Relaxed point defects in MgZnO2 (P3m1)

Each is one defect in a periodic cell, named by the atoms that it adds and removes. Nearby atoms may have rearranged, and its site needn't be the most stable one. Unless it was free, the lattice is the bulk crystal's, which may come from another functional.

Cu in place of one Zn atom (CuMg18O36Zn17, charge -3), relaxed in r2SCAN:
72
Lattice="9.7839 0 0 4.892 8.4731 0 0 0 10.2552" pbc="T T T"
Mg 9.786 0.012 0.008
Mg 8.158 2.826 0.007
Mg 11.413 2.827 0.007
O 9.786 1.891 0.395
O 3.273 1.884 0.524
O 6.516 1.883 0.525
O 4.894 4.71 0.542
O 8.155 4.72 0.525
O 11.418 4.72 0.524
O 6.531 7.529 0.524
O 9.786 7.535 0.523
O 13.041 7.529 0.524
Cu 9.8 1.828 2.467
Zn 3.236 1.879 2.52
Zn 6.552 1.879 2.52
Zn 4.895 4.707 2.543
Zn 8.174 4.688 2.521
Zn 11.401 4.691 2.519
Zn 9.786 7.534 2.516
Zn 6.518 7.553 2.52
Zn 13.053 7.55 2.519
O 4.895 2.812 3.122
O 6.537 5.653 3.124
O 9.788 5.663 3.143
O 13.039 5.653 3.124
O 8.166 8.469 3.145
O 11.408 8.468 3.143
O 1.711 2.875 3.175
O 8.087 2.868 3.169
O 4.893 8.36 3.192
Mg 3.26 0.004 5.114
Mg 6.526 0.004 5.113
Mg 9.785 0.016 5.121
Mg 4.893 2.823 5.09
Mg 8.169 2.82 5.104
Mg 11.402 2.821 5.108
Mg 6.528 5.655 5.093
Mg 9.785 5.65 5.112
Mg 13.043 5.655 5.093
O 4.893 4.71 5.643
O 3.266 1.885 5.664
O 6.522 1.884 5.661
O 9.786 1.886 5.72
O 8.155 4.714 5.664
O 11.416 4.715 5.664
O 6.53 7.531 5.672
O 9.785 7.535 5.656
O 13.041 7.531 5.67
Zn 6.525 1.89 7.65
Zn 4.896 4.71 7.638
Zn 9.786 7.535 7.648
Zn 3.265 1.89 7.652
Zn 9.787 1.887 7.713
Zn 8.153 4.708 7.653
Zn 11.421 4.708 7.652
Zn 6.524 7.531 7.66
Zn 13.05 7.531 7.658
O 3.267 0.004 8.268
O 6.524 0.004 8.267
O 1.653 2.838 8.276
O 4.897 2.833 8.271
O 8.138 2.838 8.276
O 3.27 5.647 8.272
O 6.522 5.647 8.273
O 9.788 5.653 8.266
O 4.895 8.456 8.278
Mg 3.26 0.006 10.24
Mg 6.527 0.006 10.239
Mg 4.894 2.83 10.245
Mg 9.785 5.65 10.238
Mg 3.266 5.65 10.246
Mg 6.522 5.65 10.247

Cu in place of one Zn atom (CuMg18O36Zn17, atomic moments summing to 1 μB), relaxed in r2SCAN:
72
Lattice="9.7839 0 0 4.892 8.4731 0 0 0 10.2552" pbc="T T T"
Mg 4.881 2.826 0.001
Mg 8.151 2.834 0.002
Mg 11.387 2.808 0.036
Mg 3.257 5.638 0.001
Mg 4.898 8.466 0.002
O 6.519 1.892 0.538
O 4.899 4.712 0.544
O 8.161 4.726 0.53
O 6.543 7.531 0.53
O 9.806 7.544 0.541
O 13.05 7.524 0.537
O 3.254 1.885 0.566
O 9.746 1.861 0.563
O 11.413 4.7 0.567
Zn 6.529 1.913 2.514
Zn 4.899 4.712 2.527
Zn 8.172 4.763 2.506
Zn 6.582 7.519 2.506
Zn 13.075 7.521 2.512
Zn 9.835 7.56 2.521
Cu 9.701 1.832 2.586
Zn 3.243 1.887 2.554
Zn 11.41 4.687 2.556
O 6.577 0.031 3.135
O 4.894 2.829 3.144
O 8.165 2.892 3.112
O 3.266 5.648 3.145
O 6.53 5.653 3.145
O 9.802 5.68 3.146
O 4.957 8.449 3.112
O 8.191 8.472 3.147
O 11.395 2.812 3.178
Mg 0.032 0.004 5.109
Mg 3.286 0.008 5.126
Mg 6.551 0.016 5.116
Mg 1.637 2.826 5.144
Mg 4.897 2.833 5.125
Mg 8.169 2.851 5.11
Mg 3.27 5.649 5.126
Mg 6.537 5.656 5.125
Mg 9.804 5.666 5.127
O 3.272 1.888 5.693
O 6.542 1.903 5.657
O 9.783 1.884 5.677
O 4.906 4.716 5.672
O 8.175 4.726 5.675
O 11.425 4.712 5.692
O 6.548 7.541 5.674
O 9.815 7.55 5.671
O 13.074 7.54 5.656
Zn 6.526 1.897 7.643
Zn 13.061 7.527 7.642
Zn 3.258 1.889 7.677
Zn 9.777 1.879 7.669
Zn 4.894 4.709 7.653
Zn 8.162 4.712 7.657
Zn 11.42 4.702 7.677
Zn 6.531 7.538 7.656
Zn 9.797 7.536 7.652
O 3.276 0.001 8.271
O 6.541 0.01 8.253
O 4.896 2.829 8.275
O 8.153 2.833 8.274
O 11.407 2.82 8.298
O 3.268 5.651 8.275
O 6.527 5.652 8.258
O 9.792 5.657 8.272
O 4.9 8.469 8.274
Mg 3.278 0.007 10.25
Mg 6.54 0.011 10.235
Mg 6.524 5.651 10.234
Mg 9.798 5.658 10.25

Na in place of one Mg atom (Mg17NaO36Zn18, charge -1), relaxed in r2SCAN:
72
Lattice="9.7839 0 0 4.892 8.4731 0 0 0 10.2552" pbc="T T T"
Mg 1.636 2.83 0.004
Mg 4.898 2.825 0.001
Mg 8.157 2.831 0.002
Mg 3.258 5.645 0.002
Mg 6.535 5.641 0.002
Mg 9.789 5.648 0.02
Mg 8.165 8.468 0.003
Mg 11.414 8.465 0.003
O 3.275 1.886 0.54
O 6.522 1.883 0.539
O 4.896 4.702 0.541
O 8.155 4.704 0.544
O 11.424 4.704 0.543
O 9.79 7.536 0.543
O 9.788 2.069 0.62
O 6.689 7.435 0.619
O 12.897 7.441 0.618
Zn 3.257 1.876 2.523
Zn 6.53 1.876 2.523
Zn 9.785 1.87 2.534
Zn 4.893 4.711 2.524
Zn 8.147 4.699 2.516
Zn 11.422 4.7 2.515
Zn 6.516 7.532 2.533
Zn 9.785 7.535 2.516
Zn 13.054 7.533 2.534
O 4.894 2.822 3.139
O 9.785 5.645 3.138
O 3.28 0.009 3.164
O 6.509 0.009 3.164
O 1.651 2.829 3.164
O 8.138 2.828 3.164
O 3.265 5.627 3.164
O 6.522 5.628 3.165
O 4.894 8.47 3.202
Mg 3.273 0 5.127
Mg 1.639 2.828 5.126
Mg 4.897 2.822 5.114
Mg 8.154 2.827 5.127
Mg 3.262 5.641 5.127
Mg 6.529 5.641 5.128
Mg 9.788 5.647 5.115
Mg 11.412 8.472 5.126
Mg 4.896 8.471 5.195
O 3.271 1.886 5.682
O 6.523 1.885 5.681
O 9.79 1.913 5.656
O 4.896 4.7 5.681
O 8.163 4.709 5.686
O 11.415 4.709 5.686
O 6.555 7.516 5.656
O 9.789 7.525 5.686
O 13.023 7.515 5.656
Zn 3.261 1.88 7.663
Zn 6.523 1.88 7.663
Zn 9.786 1.891 7.651
Zn 4.893 4.706 7.663
Zn 8.157 4.706 7.669
Zn 11.412 4.707 7.669
Zn 6.535 7.523 7.652
Zn 9.785 7.524 7.669
Zn 13.036 7.523 7.652
O 4.894 8.47 8.012
O 3.271 0.001 8.272
O 6.518 0.001 8.271
O 1.639 2.826 8.271
O 4.893 2.822 8.276
O 8.15 2.825 8.27
O 3.263 5.639 8.271
O 6.525 5.64 8.27
O 9.785 5.646 8.287
Na 0.012 0.001 10.229

Na in place of one Mg atom (Mg17NaO36Zn18, charge +1), relaxed in r2SCAN:
72
Lattice="9.7839 0 0 4.892 8.4731 0 0 0 10.2552" pbc="T T T"
Mg 4.895 2.79 0.048
Mg 3.212 5.533 0.016
Mg 6.575 5.533 0.016
Mg 9.785 5.613 0.049
Mg 8.183 8.441 0.017
Mg 11.391 8.441 0.015
O 3.246 1.851 0.538
O 6.544 1.85 0.538
O 8.202 4.541 0.523
O 11.37 4.541 0.523
Na 4.894 8.129 0.507
O 4.894 4.679 0.555
O 9.788 7.508 0.557
O 6.818 7.299 0.661
O 12.756 7.299 0.66
Zn 3.261 1.849 2.514
Zn 6.521 1.849 2.514
Zn 4.891 4.708 2.531
Zn 8.151 4.672 2.497
Zn 11.413 4.672 2.497
Zn 9.782 7.535 2.518
Zn 6.634 7.437 2.565
Zn 12.931 7.437 2.565
Zn 9.784 1.819 2.944
O 1.626 2.788 3.148
O 4.892 2.807 3.098
O 8.158 2.788 3.148
O 9.783 5.629 3.097
O 4.893 8.379 3.105
O 3.28 0 3.214
O 6.502 0 3.213
O 3.247 5.575 3.207
O 6.536 5.575 3.209
Mg 1.678 2.888 5.143
Mg 4.893 2.859 5.065
Mg 8.106 2.888 5.143
Mg 9.785 5.693 5.07
Mg 4.893 8.446 5.111
Mg 3.273 0.03 5.166
Mg 6.51 0.03 5.164
Mg 6.514 5.672 5.165
Mg 13.056 5.669 5.161
O 9.785 1.898 5.558
O 3.286 1.918 5.652
O 6.501 1.917 5.654
O 4.894 4.723 5.705
O 8.168 4.771 5.665
O 11.403 4.771 5.665
O 9.785 7.548 5.718
O 6.503 7.575 5.777
O 13.066 7.574 5.772
Zn 9.781 2.127 7.507
Zn 3.314 1.942 7.615
Zn 6.468 1.942 7.618
Zn 8.161 4.822 7.634
Zn 11.401 4.819 7.634
Zn 4.891 4.715 7.675
Zn 6.675 7.527 7.721
Zn 12.883 7.517 7.712
Zn 9.781 7.565 7.688
O 8.091 2.934 8.104
O 11.475 2.931 8.102
O 3.28 0.083 8.289
O 6.502 0.08 8.287
O 4.891 2.866 8.325
O 6.495 5.709 8.29
O 9.783 5.706 8.315
O 13.071 5.704 8.29
O 9.776 0.67 8.823
O 9.789 1.645 10.025
Mg 1.684 2.74 10.058
Mg 8.106 2.739 10.06

N in place of one O atom (Mg18NO35Zn18, charge +1, atomic moments summing to 1.6 μB), loosely relaxed in r2SCAN:
72
Lattice="9.7839 0 0 4.892 8.4731 0 0 0 10.2552" pbc="T T T"
Mg 1.635 2.821 0.008
Mg 8.157 2.824 0.007
O 8.169 4.709 0.543
O 6.53 7.523 0.544
O 3.264 1.878 0.561
O 6.531 1.88 0.562
O 9.787 1.866 0.594
O 4.9 4.703 0.554
O 11.425 4.707 0.555
O 9.794 7.531 0.556
O 13.057 7.53 0.552
Zn 3.263 1.881 2.534
Zn 6.519 1.893 2.536
Zn 4.91 4.69 2.528
Zn 8.171 4.713 2.512
Zn 11.407 4.704 2.523
Zn 6.518 7.488 2.513
Zn 9.776 7.523 2.524
Zn 13.005 7.49 2.506
Zn 9.76 1.906 2.573
N 4.892 8.465 3.022
O 11.409 2.823 3.146
O 3.267 5.642 3.138
O 6.542 5.635 3.141
O 9.796 5.656 3.148
O 8.135 8.459 3.135
O 11.424 8.467 3.137
O 4.886 2.815 3.155
O 8.145 2.845 3.152
Mg 3.266 0.003 5.134
Mg 6.523 0.007 5.135
Mg 1.64 2.839 5.141
Mg 4.895 2.823 5.143
Mg 8.15 2.845 5.141
Mg 3.268 5.643 5.134
Mg 6.535 5.644 5.132
Mg 9.791 5.653 5.136
Mg 9.786 0.026 5.237
O 3.26 1.883 5.672
O 6.532 1.885 5.673
O 9.788 1.906 5.683
O 4.901 4.711 5.663
O 8.164 4.719 5.683
O 11.423 4.716 5.674
O 6.521 7.538 5.661
O 9.789 7.539 5.661
O 13.054 7.536 5.657
Zn 4.9 4.699 7.646
Zn 9.789 7.532 7.645
Zn 3.262 1.881 7.659
Zn 6.526 1.883 7.658
Zn 9.785 1.904 7.677
Zn 8.161 4.706 7.665
Zn 11.42 4.705 7.657
Zn 6.536 7.523 7.661
Zn 13.042 7.525 7.657
O 0.005 0.003 8.247
O 1.636 2.825 8.286
O 4.895 2.821 8.271
O 8.153 2.825 8.287
O 3.272 5.648 8.263
O 6.525 5.647 8.265
O 9.793 5.654 8.263
O 8.159 8.47 8.268
O 11.421 8.471 8.268
Mg 3.274 0 10.246
Mg 6.522 0.005 10.244
Mg 3.272 5.634 10.238
Mg 6.532 5.633 10.24
Mg 9.797 5.649 10.237
Mg 4.905 8.47 10.222
Mg 4.897 2.817 10.25

N in place of one O atom (Mg18NO35Zn18, atomic moments summing to 0.8 μB), relaxed in r2SCAN:
72
Lattice="9.7839 0 0 4.892 8.4731 0 0 0 10.2552" pbc="T T T"
Mg 1.628 2.82 0.012
Mg 8.154 2.824 0.004
Mg 6.525 5.647 0.003
Mg 8.149 8.471 0.011
Mg 14.671 8.469 0.011
O 3.261 1.881 0.55
O 6.522 1.883 0.541
O 4.893 4.707 0.54
O 8.164 4.712 0.531
O 11.417 4.707 0.531
O 9.785 7.533 0.532
O 13.023 7.518 0.487
O 9.781 1.882 0.577
O 6.52 7.528 0.577
Zn 3.244 1.873 2.533
Zn 6.517 1.883 2.526
Zn 4.891 4.701 2.525
Zn 8.172 4.715 2.51
Zn 11.422 4.716 2.512
Zn 9.796 7.53 2.512
Zn 13.075 7.547 2.466
Zn 9.742 1.893 2.578
Zn 6.511 7.488 2.578
N 0.006 0.003 3.074
O 4.88 2.817 3.137
O 11.406 2.837 3.139
O 9.795 5.653 3.137
O 13.049 5.662 3.123
O 8.162 8.459 3.138
O 11.429 8.467 3.122
O 8.13 2.855 3.152
O 6.54 5.611 3.151
Mg 3.286 0.002 5.12
Mg 6.554 0.006 5.104
Mg 1.646 2.843 5.12
Mg 4.899 2.827 5.115
Mg 8.164 2.842 5.131
Mg 6.545 5.648 5.131
Mg 3.284 5.671 5.105
Mg 9.801 5.658 5.115
Mg 0.069 0.038 5.174
O 3.269 1.886 5.672
O 6.536 1.89 5.66
O 9.802 1.918 5.705
O 4.907 4.714 5.659
O 8.177 4.72 5.687
O 11.439 4.727 5.659
O 6.562 7.529 5.704
O 9.814 7.542 5.659
O 13.096 7.56 5.659
Zn 6.526 1.89 7.641
Zn 4.904 4.703 7.64
Zn 11.426 4.703 7.639
Zn 9.789 7.537 7.639
Zn 3.263 1.881 7.657
Zn 9.789 1.892 7.688
Zn 8.163 4.709 7.667
Zn 6.536 7.527 7.688
Zn 13.056 7.535 7.657
O 6.529 0.007 8.245
O 3.274 5.647 8.245
O 0.011 0.003 8.281
O 3.275 0.003 8.284
O 1.641 2.831 8.285
O 4.897 2.825 8.266
O 8.152 2.827 8.282
O 6.528 5.642 8.281
O 9.8 5.655 8.256
Mg 6.513 0.004 10.224
Mg 4.89 2.822 10.248
Mg 3.262 5.636 10.224
Mg 9.792 5.653 10.234

N in place of one O atom (Mg36NO71Zn36, charge -1), relaxed in r2SCAN:
144
Lattice="9.7839 -5.6487 -5.1276 0 11.2975 -5.1276 9.7839 5.6487 5.1276" pbc="T T T"
Mg 9.784 5.649 -10.154
Zn 9.784 1.924 -7.714
Zn 8.209 4.741 -7.715
Zn 11.359 4.742 -7.715
Zn 6.557 7.512 -7.714
Zn 9.784 7.466 -7.717
Zn 13.012 7.512 -7.714
O 9.784 0.016 -7.112
O 8.119 2.799 -7.118
O 11.449 2.799 -7.118
O 6.482 5.632 -7.118
N 9.784 5.649 -7.128
O 13.087 5.632 -7.118
O 4.905 8.466 -7.111
O 8.148 8.516 -7.118
O 11.421 8.516 -7.118
O 14.664 8.466 -7.111
Mg 8.149 -2.809 -5.119
Mg 11.419 -2.808 -5.118
Mg 6.516 0.012 -5.126
Mg 9.784 0.024 -5.135
Mg 13.051 0.012 -5.126
Mg 4.89 2.823 -5.125
Mg 8.15 2.842 -5.144
Mg 11.417 2.843 -5.144
Mg 3.268 5.637 -5.126
Mg 6.537 5.637 -5.144
Mg 9.784 5.648 -5.132
Mg 13.03 5.637 -5.144
Mg 16.299 5.637 -5.126
Mg 1.643 8.462 -5.118
Mg 4.912 8.461 -5.134
Mg 8.17 8.465 -5.145
Mg 11.397 8.465 -5.145
Mg 14.655 8.461 -5.134
Mg 17.925 8.461 -5.118
Mg 3.278 11.293 -5.118
Mg 6.536 11.296 -5.126
Mg 13.031 11.296 -5.126
Mg 16.29 11.293 -5.118
O 9.784 -3.721 -4.618
O 8.153 -0.915 -4.588
O 11.415 -0.915 -4.588
O 6.523 1.892 -4.57
O 9.784 1.906 -4.575
O 13.044 1.892 -4.57
O 4.9 4.703 -4.57
O 14.667 4.703 -4.57
O 3.283 7.518 -4.588
O 6.542 7.52 -4.575
O 13.025 7.52 -4.574
O 16.284 7.518 -4.587
O 1.669 10.335 -4.617
O 4.916 10.344 -4.587
O 8.161 10.35 -4.57
O 11.406 10.35 -4.57
O 14.652 10.344 -4.587
O 17.899 10.334 -4.617
O 8.145 4.702 -4.527
O 11.422 4.702 -4.528
O 9.784 7.541 -4.528
Zn 4.91 -0.947 -2.579
Zn 8.161 -0.922 -2.603
Zn 11.407 -0.922 -2.602
Zn 14.658 -0.947 -2.579
Zn 3.269 1.887 -2.568
Zn 6.532 1.899 -2.586
Zn 9.784 1.91 -2.59
Zn 13.036 1.899 -2.587
Zn 16.3 1.887 -2.568
Zn 1.635 4.726 -2.579
Zn 4.911 4.706 -2.586
Zn 8.159 4.711 -2.564
Zn 11.409 4.711 -2.565
Zn 14.657 4.705 -2.586
Zn 17.933 4.726 -2.578
Zn 3.282 7.529 -2.602
Zn 6.546 7.518 -2.59
Zn 9.784 7.525 -2.564
Zn 13.022 7.518 -2.59
Zn 16.285 7.527 -2.601
Zn 4.907 10.34 -2.602
Zn 8.164 10.34 -2.587
Zn 11.403 10.34 -2.587
Zn 14.661 10.34 -2.601
Zn 6.509 13.168 -2.579
Zn 9.784 13.172 -2.568
Zn 13.059 13.168 -2.578
O 3.28 0.002 -1.976
O 6.53 0.018 -1.976
O 9.784 0.028 -1.977
O 13.039 0.018 -1.976
O 16.289 0.001 -1.976
O 1.641 2.84 -1.976
O 4.901 2.829 -1.962
O 14.668 2.829 -1.961
O 17.928 2.839 -1.976
O 3.281 5.645 -1.976
O 16.287 5.644 -1.976
O 4.916 8.459 -1.977
O 14.652 8.46 -1.976
O 6.537 11.283 -1.976
O 9.784 11.288 -1.961
O 13.031 11.283 -1.976
O 8.146 14.106 -1.975
O 11.422 14.107 -1.975
O 8.156 2.828 -1.942
O 11.413 2.829 -1.942
O 6.528 5.649 -1.942
O 9.785 5.649 -1.925
O 13.041 5.649 -1.942
O 8.156 8.469 -1.942
O 11.413 8.469 -1.942
Mg 9.784 0.002 0.002
Mg 4.893 2.825 0.019
Mg 8.155 2.826 0.035
Mg 11.413 2.826 0.035
Mg 14.675 2.824 0.019
Mg 6.525 5.648 0.035
Mg 9.784 5.649 0.05
Mg 13.043 5.648 0.035
Mg 4.893 8.472 0.002
Mg 8.154 8.471 0.035
Mg 11.413 8.471 0.035
Mg 9.783 11.297 0.019
O 3.263 1.883 0.549
O 16.305 1.883 0.549
O 9.784 13.18 0.549
O 6.523 1.878 0.563
O 9.784 1.878 0.573
O 13.045 1.878 0.563
O 4.888 4.709 0.563
O 8.153 4.707 0.592
O 11.415 4.707 0.592
O 14.679 4.709 0.563
O 6.519 7.534 0.573
O 9.784 7.532 0.592
O 13.049 7.534 0.573
O 8.149 10.358 0.563
O 11.417 10.358 0.563
Zn 8.158 4.71 2.59
Zn 11.411 4.71 2.589
Zn 9.785 7.528 2.59
O 9.785 5.649 3.202

Si in place of one O atom (Mg18O35SiZn18, charge -2), loosely relaxed in r2SCAN:
72
Lattice="9.7839 0 0 4.892 8.4731 0 0 0 10.2552" pbc="T T T"
Mg 3.317 0.037 0.001
Mg 6.474 0.033 0.001
Mg 8.116 2.85 0.002
Mg 3.262 5.595 0.012
Mg 6.53 5.601 0.014
Mg 4.893 8.468 0.095
O 12.975 7.496 0.35
O 9.793 1.954 0.354
O 6.598 7.504 0.357
O 3.293 1.904 0.548
O 6.508 1.9 0.55
O 8.192 4.724 0.502
O 11.384 4.722 0.504
O 9.786 7.498 0.505
O 4.898 4.693 0.552
Zn 9.798 1.923 2.409
Zn 6.618 7.511 2.418
Zn 12.95 7.494 2.415
Zn 8.189 4.703 2.49
Zn 11.368 4.708 2.489
Zn 9.781 7.466 2.488
Zn 3.259 1.883 2.551
Zn 6.55 1.867 2.555
Zn 4.895 4.749 2.557
O 4.906 2.837 3.12
O 8.14 2.885 3.093
O 11.45 2.891 3.09
O 6.593 5.586 3.084
O 12.975 5.567 3.081
O 8.26 8.471 3.087
O 11.307 8.459 3.09
O 9.781 5.636 3.151
Si 4.883 8.435 3.47
Mg 4.901 2.835 5.08
Mg 8.21 2.778 5.068
Mg 11.372 2.779 5.065
Mg 9.786 5.646 5.117
Mg 6.516 5.722 5.061
Mg 13.062 5.722 5.056
Mg 8.098 8.458 5.063
Mg 11.48 8.455 5.064
O 3.262 1.883 5.627
O 6.538 1.88 5.63
O 4.897 4.73 5.631
O 8.139 4.696 5.617
O 11.437 4.698 5.61
O 9.788 7.551 5.609
O 9.793 2.005 5.938
Mg 4.898 8.46 5.933
O 6.654 7.469 5.952
O 12.927 7.467 5.952
Zn 3.27 1.888 7.601
Zn 6.519 1.888 7.604
Zn 4.893 4.708 7.606
Zn 8.132 4.694 7.575
Zn 11.438 4.694 7.566
Zn 9.784 7.557 7.565
Zn 9.787 1.997 7.89
Zn 6.644 7.465 7.901
Zn 12.927 7.463 7.902
O 4.895 2.83 8.238
O 9.788 5.652 8.167
O 4.894 8.463 8.204
O 3.346 0.057 8.305
O 6.441 0.055 8.304
O 1.714 2.864 8.298
O 8.078 2.862 8.303
O 3.265 5.551 8.312
O 6.521 5.555 8.314
Mg 9.788 5.651 10.143
Mg 4.901 2.835 10.222
Mg 1.683 2.851 10.252

Si in place of one O atom (Mg18O35SiZn18, atomic moments summing to 1.2 μB), loosely relaxed in r2SCAN:
72
Lattice="9.7839 0 0 4.892 8.4731 0 0 0 10.2552" pbc="T T T"
Mg 1.672 2.839 0.015
Mg 8.12 2.845 0.013
O 6.561 7.502 0.404
O 13.024 7.507 0.407
O 9.787 1.916 0.457
O 8.189 4.726 0.521
O 11.413 4.721 0.528
O 9.794 7.517 0.528
O 3.278 1.882 0.555
O 6.517 1.883 0.558
O 4.903 4.685 0.551
Zn 6.582 7.396 2.399
Zn 12.888 7.381 2.366
Zn 3.245 1.868 2.536
Zn 6.53 1.878 2.543
Zn 9.741 2.096 2.457
Zn 4.919 4.686 2.539
Zn 11.397 4.722 2.502
Zn 8.204 4.752 2.496
Zn 9.763 7.515 2.503
O 4.882 2.796 3.135
O 8.091 2.929 3.118
O 11.436 2.883 3.112
O 3.246 5.585 3.117
O 6.575 5.567 3.124
O 8.157 8.439 3.094
O 11.387 8.439 3.092
O 9.809 5.664 3.151
Si 9.762 0.048 3.329
Mg 4.898 2.817 5.102
Mg 8.182 2.818 5.094
Mg 11.4 2.818 5.098
Mg 3.282 5.665 5.1
Mg 6.528 5.671 5.098
Mg 9.795 5.652 5.126
Mg 8.128 8.461 5.084
Mg 11.449 8.466 5.083
O 3.256 1.875 5.646
O 6.542 1.877 5.647
O 9.791 7.55 5.635
O 4.905 4.707 5.65
O 8.16 4.713 5.661
O 11.435 4.71 5.653
O 6.578 7.507 5.818
O 13.001 7.5 5.803
O 9.795 2.001 5.873
Mg 9.787 0.04 5.975
Zn 3.272 1.885 7.623
Zn 6.52 1.89 7.621
Zn 4.907 4.684 7.622
Zn 8.161 4.7 7.62
Zn 11.429 4.696 7.617
Zn 9.786 7.541 7.602
Zn 9.786 2.041 7.836
Zn 6.654 7.455 7.798
Zn 12.92 7.455 7.782
O 0.001 0 8.128
O 9.799 5.655 8.217
O 3.318 0.031 8.288
O 6.479 0.031 8.282
O 4.896 2.816 8.255
O 1.698 2.853 8.314
O 8.095 2.854 8.314
O 3.28 5.588 8.276
O 6.527 5.585 8.282
Mg 0.013 0.001 10.197
Mg 3.299 0.016 10.248
Mg 6.494 0.024 10.239
Mg 4.897 2.813 10.236
Mg 3.281 5.594 10.228
Mg 6.53 5.596 10.237
Mg 9.8 5.655 10.19

Si in place of one O atom (Mg18O35SiZn18, charge +2), loosely relaxed in r2SCAN:
72
Lattice="9.7839 0 0 4.892 8.4731 0 0 0 10.2552" pbc="T T T"
Mg 6.472 0.042 0.036
Mg 4.899 2.844 0.024
Mg 3.301 5.655 0
Mg 8.206 2.772 0.103
Mg 11.41 2.874 0.094
O 6.488 7.364 0.054
O 3.264 1.89 0.548
O 8.22 4.675 0.521
O 13.055 7.573 0.511
O 9.842 1.817 0.625
O 6.519 1.911 0.591
O 4.973 4.788 0.624
O 11.441 4.781 0.559
O 9.735 7.571 0.598
Zn 5.899 6.644 1.878
Zn 12.906 7.455 2.443
Zn 3.204 1.975 2.501
Zn 8.257 4.588 2.5
Zn 11.373 4.812 2.522
Zn 6.573 1.873 2.561
Zn 9.666 7.57 2.56
Zn 9.915 1.746 2.713
Zn 4.789 4.471 2.652
O 8.263 2.702 3.123
O 6.542 5.215 3.109
O 3.291 5.673 3.137
O 9.747 5.717 3.146
O 11.393 8.435 3.133
O 3.018 0.082 3.199
O 4.878 2.638 3.207
O 11.465 2.997 3.152
Si 6.211 8.273 3.4
Mg 6.503 5.593 5.028
O 6.34 7.666 5.029
Mg 6.522 0.04 5.117
Mg 8.157 2.852 5.09
Mg 11.408 2.912 5.127
Mg 9.792 5.687 5.114
Mg 13.029 5.698 5.116
Mg 4.889 2.812 5.169
Mg 3.289 0.084 5.252
O 4.856 4.72 5.606
O 8.163 4.747 5.615
O 3.224 1.94 5.729
O 6.543 1.908 5.71
O 11.415 4.781 5.715
O 9.77 7.576 5.656
O 13.003 7.559 5.72
O 9.788 2.04 5.807
Mg 9.712 0.125 5.906
Zn 4.833 4.688 7.556
Zn 8.241 4.678 7.559
Zn 9.785 7.557 7.64
Zn 6.525 1.922 7.691
Zn 3.244 1.976 7.702
Zn 11.413 4.75 7.684
Zn 12.877 7.486 7.707
Zn 9.791 2.121 7.769
O 9.765 0.047 8.009
O 6.535 5.588 8.013
Zn 6.537 7.488 8.135
O 3.255 0.052 8.197
O 6.474 0.043 8.323
O 4.897 2.874 8.306
O 3.291 5.658 8.297
O 9.774 5.699 8.273
O 8.118 2.876 8.375
O 11.439 2.902 8.38
Mg 6.625 5.387 9.957
Mg 9.749 0.041 10.106
Mg 3.252 0.02 10.226
Mg 9.799 5.688 10.251

Si in place of one O atom (Mg18O35SiZn18, charge +4), loosely relaxed in r2SCAN:
72
Lattice="9.7839 0 0 4.892 8.4731 0 0 0 10.2552" pbc="T T T"
Mg 11.386 8.449 0.039
Mg 4.895 2.777 0.067
Mg 3.229 5.564 0.102
Mg 6.463 5.648 0.115
Mg 8.139 8.432 0.119
O 6.562 1.869 0.545
O 3.243 1.866 0.558
O 11.29 4.527 0.645
O 4.873 4.654 0.609
O 9.781 7.485 0.616
O 13.048 7.493 0.559
O 6.447 7.552 0.638
O 8.208 4.58 0.683
Zn 9.599 3.251 1.529
Zn 3.296 1.827 2.524
Zn 6.627 1.822 2.51
Zn 12.98 7.443 2.494
Zn 4.904 4.641 2.562
Zn 8.033 5.263 2.578
Zn 9.793 7.572 2.573
Zn 6.23 7.832 2.633
Zn 11.468 4.679 2.669
O 8.589 2.359 3.039
O 11.186 2.611 3.04
O 4.961 2.756 3.1
O 9.804 5.609 3.125
O 8.1 8.427 3.127
O 11.47 8.429 3.147
O 3.279 5.614 3.164
O 6.364 5.85 3.158
Si 9.971 1.537 3.517
Mg 4.927 2.775 5.081
Mg 6.479 5.636 5.136
Mg 9.796 5.619 5.11
Mg 8.174 8.399 5.111
Mg 11.435 8.387 5.122
O 9.884 1.686 5.209
Mg 3.293 5.596 5.152
Mg 8.161 2.773 5.477
O 6.53 1.795 5.608
O 8.146 4.694 5.577
O 11.415 4.682 5.648
O 3.357 1.788 5.684
Mg 1.729 2.771 5.734
O 4.902 4.643 5.722
O 9.801 7.475 5.684
O 13.019 7.44 5.778
O 6.608 7.454 5.81
Mg 4.918 8.313 5.964
Zn 6.408 1.747 7.56
Zn 8.127 4.795 7.554
Zn 11.398 4.795 7.628
Zn 9.774 7.491 7.648
Zn 3.453 1.721 7.654
Zn 4.896 4.634 7.703
Zn 6.69 7.383 7.789
Zn 12.899 7.366 7.773
O 1.687 2.766 7.912
O 8.129 2.796 7.854
Zn 9.779 1.848 8.113
O 4.895 8.38 8.071
O 4.941 2.769 8.345
O 9.756 5.594 8.287
O 11.387 8.429 8.329
O 3.243 5.526 8.389
O 6.543 5.537 8.406
O 8.196 8.414 8.401
Mg 7.906 2.862 9.855
Mg 1.793 2.794 9.96
O 9.731 2.001 10.24
Mg 9.781 5.662 10.238
Mg 14.642 8.436 10.172
